Relaxed structures from a DFT study of interstitial Mg in SiC (P63mc); 4H polytype

They can include metastable forms, forms that only their symmetry keeps from distorting, and reference structures, such as a clean host or a free molecule. Many lattices were held, and may come from another functional.

A supercell with the defect (36 C, 1 Mg and 36 Si atoms, charge +2), relaxed in r2SCAN:
73
Lattice="9.228 0 0 4.614 7.9917 0 0 0 10.0714" pbc="T T T"
Si 9.232 5.329 0
Si 12.301 5.329 0
Si 10.767 7.987 0
C 4.683 2.703 1.836
C 7.622 2.703 1.836
C 6.153 5.248 1.836
C 0.013 0.007 1.901
C 3.064 0.007 1.901
C 6.153 0.001 1.892
C 1.539 2.649 1.901
C 3.078 5.327 1.892
C 9.228 5.327 1.892
Si 3.225 1.861 2.404
Si 9.081 1.861 2.404
Si 6.153 6.932 2.404
Si 6.153 1.766 2.52
Si 4.607 4.444 2.52
Si 7.699 4.444 2.52
Si 10.767 4.448 2.528
Si 9.236 7.099 2.528
Si 12.297 7.099 2.528
Mg 1.539 0.887 3.504
C 3.101 1.789 4.409
C 6.153 1.775 4.407
C 9.205 1.79 4.409
C 4.614 4.44 4.407
C 7.691 4.439 4.407
C 10.767 4.46 4.418
C 6.153 7.075 4.409
C 9.247 7.093 4.418
C 12.287 7.093 4.418
Si 6.153 0.001 5.05
Si 4.631 2.673 5.048
Si 7.674 2.673 5.048
Si 3.078 5.326 5.05
Si 6.153 5.308 5.048
Si 9.227 5.326 5.05
Si 10.767 2.754 5.111
Si 7.769 7.946 5.111
Si 13.765 7.946 5.111
C 6.153 0 6.929
C 4.611 2.661 6.922
C 7.694 2.661 6.922
C 3.077 5.327 6.929
C 6.153 5.331 6.922
C 9.228 5.327 6.929
C 10.767 2.668 6.952
C 7.695 7.989 6.952
C 13.838 7.989 6.952
Si 6.153 3.551 7.53
Si 1.539 0.887 7.563
Si 4.625 0.889 7.566
Si 7.681 0.889 7.565
Si 3.083 3.559 7.565
Si 9.222 3.559 7.566
Si 4.611 6.206 7.566
Si 7.694 6.206 7.565
Si 10.767 6.215 7.561
C 1.539 0.887 9.45
C 6.153 3.551 9.403
C 4.617 0.888 9.454
C 7.689 0.888 9.454
C 3.078 3.553 9.454
C 9.227 3.553 9.454
C 4.614 6.213 9.454
C 7.691 6.213 9.454
C 10.767 6.215 9.453
Si 4.63 2.672 10.021
Si 7.675 2.672 10.021
Si 6.153 5.309 10.021
Si 0.002 0 10.057
Si 3.076 0 10.057
Si 1.539 2.662 10.057

A supercell with the defect (128 C, 1 Mg and 128 Si atoms, charge +2), relaxed in r2SCAN:
257
Lattice="12.304 0 0 6.152 10.6556 0 0 0 20.1428" pbc="T T T"
C 4.695 2.711 1.838
C 10.684 2.712 1.838
C 7.69 7.896 1.838
C 0.013 0.007 1.9
C 3.064 0.006 1.9
C 6.151 0.002 1.887
C 9.229 0.002 1.887
C 1.538 2.651 1.899
C 7.689 2.669 1.876
C 3.077 5.326 1.886
C 6.156 5.325 1.876
C 9.223 5.325 1.876
C 12.302 5.326 1.887
C 4.617 7.992 1.887
C 10.764 7.991 1.887
C 13.842 7.992 1.887
Si 3.233 1.867 2.405
Si 12.147 1.869 2.405
Si 7.692 9.585 2.405
Si 6.184 1.774 2.516
Si 9.196 1.774 2.516
Si 7.69 4.44 2.517
Si 4.628 4.469 2.516
Si 10.753 4.47 2.516
Si 13.843 4.455 2.523
Si 6.135 7.077 2.516
Si 9.248 7.077 2.516
Si 12.309 7.107 2.519
Si 15.378 7.107 2.519
Si 10.779 9.761 2.523
Si 13.843 9.765 2.519
Si 16.907 9.762 2.524
Mg 1.538 0.888 3.499
C 3.103 1.792 4.411
C 6.156 1.778 4.408
C 9.227 1.778 4.408
C 12.279 1.794 4.412
C 4.617 4.443 4.408
C 7.692 4.441 4.41
C 10.767 4.444 4.408
C 13.844 4.47 4.417
C 6.153 7.103 4.408
C 9.231 7.103 4.408
C 12.308 7.107 4.412
C 15.381 7.107 4.412
C 7.693 9.737 4.412
C 10.792 9.755 4.417
C 13.844 9.768 4.412
C 16.897 9.756 4.417
Si 6.169 0.002 5.047
Si 9.213 0.002 5.047
Si 7.691 2.669 5.045
Si 3.086 5.343 5.047
Si 6.157 5.326 5.045
Si 9.225 5.326 5.045
Si 12.296 5.343 5.048
Si 4.608 7.978 5.047
Si 10.775 7.978 5.048
Si 13.843 7.993 5.045
Si 4.64 2.679 5.053
Si 10.741 2.68 5.053
Si 13.842 2.761 5.114
Si 7.691 7.962 5.054
Si 9.312 10.607 5.114
Si 18.375 10.609 5.114
C 6.154 0.001 6.927
C 9.227 0.001 6.927
C 4.615 2.664 6.929
C 7.69 2.664 6.926
C 10.765 2.665 6.929
C 3.078 5.329 6.927
C 6.152 5.328 6.926
C 9.228 5.328 6.926
C 12.303 5.329 6.928
C 4.614 7.99 6.927
C 7.69 7.99 6.929
C 10.766 7.99 6.928
C 13.842 7.992 6.926
C 13.842 2.671 6.953
C 9.234 10.652 6.953
C 18.451 10.653 6.953
Si 1.537 0.887 7.576
Si 4.627 0.892 7.578
Si 7.689 0.889 7.567
Si 10.752 0.892 7.578
Si 3.086 3.561 7.578
Si 6.155 3.553 7.566
Si 9.223 3.553 7.567
Si 12.292 3.561 7.578
Si 4.614 6.214 7.567
Si 7.689 6.21 7.567
Si 10.764 6.214 7.567
Si 13.841 6.218 7.565
Si 6.149 8.865 7.578
Si 9.23 8.865 7.578
Si 12.305 8.878 7.565
Si 15.378 8.878 7.565
C 1.536 0.886 9.454
C 4.614 0.887 9.457
C 7.688 0.886 9.452
C 10.762 0.887 9.457
C 3.076 3.551 9.457
C 6.15 3.55 9.452
C 9.225 3.55 9.452
C 12.3 3.551 9.457
C 4.612 6.214 9.452
C 7.688 6.213 9.452
C 10.764 6.214 9.453
C 13.84 6.214 9.451
C 6.15 8.876 9.457
C 9.226 8.876 9.457
C 12.302 8.878 9.451
C 15.378 8.878 9.451
Si 4.615 2.664 10.083
Si 7.689 2.663 10.08
Si 10.762 2.664 10.084
Si 13.841 2.665 10.083
Si 6.151 5.327 10.08
Si 9.227 5.327 10.08
Si 12.303 5.33 10.082
Si 15.379 5.33 10.081
Si 7.689 7.988 10.084
Si 10.767 7.989 10.082
Si 13.841 7.991 10.079
Si 16.915 7.99 10.081
Si 9.229 10.654 10.083
Si 12.305 10.653 10.081
Si 15.377 10.653 10.081
Si 18.453 10.654 10.083
C 0 0 11.963
C 3.076 0 11.963
C 6.152 -0.001 11.963
C 9.227 -0.001 11.963
C 1.538 2.664 11.963
C 4.614 2.664 11.963
C 7.69 2.663 11.962
C 10.765 2.664 11.963
C 3.075 5.328 11.963
C 6.151 5.328 11.962
C 9.228 5.328 11.962
C 12.304 5.328 11.963
C 4.613 7.991 11.963
C 7.69 7.991 11.963
C 10.767 7.991 11.963
C 13.842 7.992 11.962
Si 3.077 1.777 12.592
Si 6.153 1.776 12.592
Si 9.228 1.776 12.592
Si 12.304 1.777 12.592
Si 4.614 4.441 12.592
Si 7.691 4.44 12.59
Si 10.767 4.441 12.592
Si 13.843 4.441 12.593
Si 6.152 7.104 12.592
Si 9.229 7.104 12.592
Si 12.305 7.105 12.593
Si 15.38 7.105 12.593
Si 7.691 9.768 12.592
Si 10.767 9.768 12.593
Si 13.843 9.767 12.593
Si 16.918 9.768 12.593
C 3.078 1.777 14.484
C 6.153 1.777 14.483
C 9.231 1.777 14.483
C 12.306 1.777 14.484
C 4.615 4.441 14.483
C 7.692 4.442 14.481
C 10.769 4.441 14.483
C 13.844 4.442 14.485
C 6.154 7.106 14.483
C 9.23 7.106 14.483
C 12.306 7.106 14.485
C 15.382 7.106 14.486
C 7.692 9.77 14.484
C 10.768 9.769 14.485
C 13.844 9.769 14.486
C 16.92 9.769 14.485
Si 0.001 0.001 15.102
Si 3.077 0.001 15.102
Si 6.153 0.001 15.103
Si 9.229 0.001 15.103
Si 1.539 2.665 15.102
Si 4.615 2.665 15.101
Si 7.691 2.664 15.097
Si 10.767 2.665 15.101
Si 3.077 5.329 15.103
Si 6.152 5.329 15.097
Si 9.23 5.329 15.097
Si 12.305 5.329 15.103
Si 4.615 7.993 15.103
Si 7.691 7.993 15.101
Si 10.767 7.993 15.103
Si 13.843 7.993 15.105
C 0 0 16.994
C 3.076 0 16.994
C 6.153 -0.001 16.994
C 9.228 0 16.994
C 1.538 2.664 16.994
C 4.614 2.664 16.993
C 7.69 2.662 16.985
C 10.766 2.664 16.993
C 3.076 5.329 16.994
C 6.15 5.329 16.985
C 9.23 5.329 16.985
C 12.305 5.329 16.994
C 4.614 7.992 16.994
C 7.69 7.992 16.993
C 10.767 7.992 16.994
C 13.842 7.992 16.996
Si 1.537 0.887 17.611
Si 4.615 0.886 17.612
Si 7.689 0.887 17.615
Si 10.764 0.886 17.613
Si 3.075 3.553 17.612
Si 6.156 3.554 17.602
Si 9.222 3.554 17.602
Si 12.304 3.553 17.612
Si 4.613 6.215 17.615
Si 7.689 6.21 17.602
Si 10.765 6.215 17.615
Si 13.841 6.216 17.619
Si 6.149 8.879 17.613
Si 9.229 8.878 17.612
Si 12.304 8.879 17.619
Si 15.379 8.879 17.619
C 1.536 0.886 19.515
C 4.613 0.887 19.517
C 7.688 0.886 19.516
C 10.763 0.887 19.518
C 3.075 3.551 19.517
C 6.161 3.556 19.496
C 9.215 3.556 19.496
C 12.3 3.551 19.517
C 4.612 6.214 19.516
C 7.688 6.201 19.496
C 10.764 6.214 19.516
C 13.84 6.214 19.519
C 6.15 8.876 19.518
C 9.226 8.876 19.517
C 12.302 8.878 19.519
C 15.378 8.878 19.519
Si 0 0 20.119
Si 3.075 -0.001 20.118
Si 1.537 2.663 20.118
Si 4.634 2.675 20.088
Si 7.689 2.663 20.123
Si 10.743 2.676 20.088
Si 6.151 5.326 20.123
Si 9.226 5.326 20.123
Si 12.303 5.331 20.133
Si 15.379 5.331 20.133
Si 7.689 7.966 20.088
Si 10.768 7.989 20.133
Si 13.841 7.991 20.136
Si 16.914 7.989 20.134
Si 12.306 10.653 20.133
Si 15.376 10.653 20.134

A supercell with the defect (36 C, 1 Mg and 36 Si atoms, charge +2), relaxed in HSE06 with r2SCAN's correction to the forces for the k-mesh:
73
Lattice="9.2062 0 0 4.6031 7.9728 0 0 0 10.0483" pbc="T T T"
Si 9.206 5.315 0.001
Si 12.268 5.315 0
Si 10.737 7.967 0
C 4.673 2.697 1.831
C 7.602 2.697 1.831
C 6.137 5.234 1.831
C 0.013 0.007 1.899
C 3.055 0.007 1.899
C 6.137 0 1.888
C 1.534 2.641 1.899
C 3.07 5.314 1.888
C 9.205 5.314 1.888
Si 3.22 1.859 2.401
Si 9.06 1.859 2.401
Si 6.14 6.917 2.401
Si 6.14 1.764 2.514
Si 4.598 4.436 2.514
Si 7.682 4.436 2.514
Si 10.743 4.439 2.523
Si 9.216 7.085 2.523
Si 12.27 7.085 2.523
Mg 1.534 0.886 3.492
C 3.099 1.792 4.398
C 6.143 1.777 4.397
C 9.188 1.792 4.398
C 4.609 4.435 4.397
C 7.678 4.435 4.397
C 10.747 4.456 4.408
C 6.143 7.065 4.398
C 9.23 7.082 4.408
C 12.263 7.082 4.408
Si 6.14 0.005 5.039
Si 4.623 2.671 5.037
Si 7.658 2.671 5.037
Si 3.073 5.318 5.039
Si 6.14 5.299 5.037
Si 9.207 5.317 5.039
Si 10.743 2.749 5.098
Si 7.751 7.932 5.098
Si 13.735 7.932 5.098
C 6.138 0 6.914
C 4.6 2.655 6.907
C 7.676 2.655 6.907
C 10.741 2.662 6.937
C 3.07 5.315 6.914
C 6.138 5.32 6.907
C 9.206 5.315 6.914
C 7.676 7.971 6.937
C 13.806 7.97 6.937
Si 1.532 0.883 7.548
Si 4.611 0.885 7.549
Si 7.66 0.885 7.549
Si 3.073 3.549 7.549
Si 6.135 3.541 7.513
Si 9.198 3.549 7.549
Si 4.598 6.189 7.549
Si 7.673 6.189 7.549
Si 10.738 6.199 7.545
C 1.528 0.881 9.43
C 4.599 0.881 9.434
C 7.664 0.881 9.434
C 3.063 3.54 9.434
C 6.131 3.538 9.381
C 9.199 3.54 9.434
C 4.596 6.194 9.434
C 7.666 6.194 9.434
C 10.734 6.196 9.432
Si 4.615 2.664 9.997
Si 7.653 2.664 9.997
Si 10.737 2.654 10.036
Si 6.134 5.295 9.997
Si 7.667 7.971 10.036
Si 13.807 7.971 10.036

A supercell with the defect (36 C, 1 Mg and 36 Si atoms, charge +2), relaxed in PBEsol with r2SCAN's correction to the forces for the k-mesh:
73
Lattice="9.2371 0 0 4.6185 7.9995 0 0 0 10.0796" pbc="T T T"
Si 9.237 5.333 0.001
Si 12.309 5.333 0.001
Si 10.773 7.993 0.001
C 4.692 2.709 1.834
C 7.623 2.709 1.834
C 6.158 5.246 1.834
C 0.014 0.007 1.906
C 3.065 0.008 1.906
C 6.158 0 1.894
C 1.54 2.649 1.906
C 3.08 5.332 1.894
C 9.236 5.332 1.894
Si 3.233 1.867 2.406
Si 9.088 1.867 2.406
Si 6.161 6.937 2.406
Si 6.161 1.769 2.523
Si 4.612 4.451 2.523
Si 7.709 4.451 2.523
Si 10.779 4.453 2.531
Si 9.246 7.109 2.531
Si 12.312 7.109 2.53
Mg 1.539 0.889 3.504
C 3.111 1.799 4.412
C 6.164 1.783 4.411
C 9.218 1.799 4.412
C 4.625 4.451 4.411
C 7.704 4.451 4.411
C 10.783 4.472 4.421
C 6.164 7.087 4.412
C 9.262 7.106 4.421
C 12.304 7.106 4.421
Si 6.161 0.006 5.055
Si 4.638 2.68 5.053
Si 7.684 2.68 5.053
Si 10.78 2.76 5.115
Si 3.084 5.336 5.055
Si 6.161 5.317 5.053
Si 9.238 5.336 5.055
Si 7.778 7.958 5.115
Si 13.781 7.958 5.115
C 6.159 0 6.936
C 4.615 2.664 6.929
C 7.702 2.664 6.929
C 3.08 5.333 6.936
C 6.159 5.338 6.929
C 9.237 5.333 6.936
C 10.777 2.67 6.96
C 7.702 7.997 6.96
C 13.853 7.997 6.96
Si 6.156 3.553 7.535
Si 1.538 0.886 7.572
Si 4.626 0.888 7.573
Si 7.686 0.888 7.573
Si 3.084 3.56 7.573
Si 9.229 3.56 7.573
Si 4.613 6.21 7.573
Si 7.699 6.21 7.573
Si 10.775 6.219 7.568
C 6.151 3.55 9.408
C 1.533 0.883 9.46
C 4.614 0.883 9.464
C 7.689 0.883 9.463
C 3.073 3.552 9.463
C 9.23 3.552 9.464
C 4.61 6.215 9.464
C 7.692 6.215 9.464
C 10.77 6.216 9.461
Si 4.631 2.673 10.027
Si 7.678 2.673 10.027
Si 6.154 5.312 10.027
Si 10.773 2.663 10.068
Si 7.693 7.998 10.068
Si 13.853 7.998 10.069
